Relaxed structures: Ge0.875Sn0.125/Ge0.90625Sn0.09375 on Si0.3125Ge0.6875(001)

Each layer is strained to the substrate's lattice, and an alloy is one quasirandom cell.

A superlattice of the two layers (Ge88Sn8), relaxed in r2SCAN:
96
Lattice="7.8941 0 0 0 7.8941 0 0 0 35.2801" pbc="T T T"
Ge 3.963 0.002 0.746
Ge 3.977 3.942 0.734
Ge 7.865 3.984 0.724
Ge 7.884 7.853 0.735
Ge 1.964 3.979 2.113
Ge 5.932 3.96 2.21
Ge 1.967 7.86 2.166
Ge 5.934 7.874 2.204
Ge 1.892 2 3.499
Ge 6.009 1.968 3.612
Ge 1.994 5.889 3.63
Ge 5.906 5.917 3.686
Ge 0.057 1.994 5.074
Sn 3.899 1.989 5.09
Ge 0.028 5.897 5.073
Ge 3.925 5.888 5.145
Ge 0.107 7.883 6.469
Ge 0.03 3.957 6.564
Ge 3.822 7.817 6.601
Ge 3.932 4.003 6.695
Sn 5.951 0.051 8.01
Ge 5.966 3.924 8.031
Ge 1.941 3.979 8.114
Ge 1.923 7.852 8.1
Ge 1.894 1.967 9.499
Ge 6.02 2.07 9.575
Ge 1.95 5.918 9.625
Sn 5.918 5.853 9.72
Ge 0.032 1.994 11.08
Sn 3.935 1.99 11.085
Ge 0.107 5.908 11.186
Ge 3.821 5.904 11.207
Ge 0.025 0.008 12.555
Ge 0.053 3.944 12.588
Ge 3.896 4.003 12.702
Ge 3.923 7.837 12.668
Ge 5.957 3.983 14.018
Ge 5.957 7.859 14.026
Ge 1.935 3.952 14.13
Ge 1.936 7.891 14.083
Ge 6.004 1.979 15.404
Ge 1.888 1.963 15.506
Ge 5.949 5.915 15.526
Ge 1.946 5.932 15.566
Sn 3.979 1.976 16.988
Ge 7.86 1.974 16.976
Ge 3.961 5.919 16.975
Ge 7.88 5.92 17.016
Ge 7.864 0.008 18.435
Ge 7.88 3.939 18.448
Ge 3.96 4.04 18.515
Ge 3.977 7.801 18.502
Ge 1.96 3.958 19.903
Ge 5.934 3.972 19.942
Ge 1.961 7.884 19.85
Ge 5.934 7.867 19.946
Ge 1.991 1.946 21.302
Ge 1.944 5.95 21.312
Ge 5.906 1.973 21.358
Ge 5.947 5.919 21.42
Ge 0.026 1.948 22.746
Ge 3.924 1.952 22.803
Ge 0.049 5.938 22.821
Ge 3.896 5.941 22.773
Ge 0.108 3.917 24.164
Ge 3.832 3.961 24.188
Ge 0.026 0.022 24.255
Ge 3.925 7.877 24.279
Ge 1.953 3.916 25.74
Sn 5.931 4.002 25.66
Ge 5.939 7.855 25.671
Ge 1.959 0.023 25.756
Ge 1.896 5.914 27.146
Ge 6.022 6.014 27.226
Ge 1.971 1.972 27.26
Sn 5.905 1.897 27.355
Ge 0.035 5.941 28.722
Sn 3.936 5.935 28.726
Ge 0.107 1.96 28.828
Ge 3.823 1.954 28.847
Ge 0.025 3.97 30.208
Ge 0.054 7.875 30.24
Ge 3.896 0.057 30.33
Ge 3.924 3.883 30.296
Ge 5.94 0.021 31.658
Ge 5.94 3.923 31.667
Ge 1.956 3.955 31.721
Ge 1.954 7.886 31.769
Ge 5.953 1.967 33.137
Ge 5.911 5.925 33.079
Ge 1.946 1.984 33.174
Ge 1.982 5.909 33.175
Ge 7.864 5.919 34.539
Ge 3.962 1.972 34.568
Ge 7.883 1.972 34.626
Ge 3.977 5.92 34.582
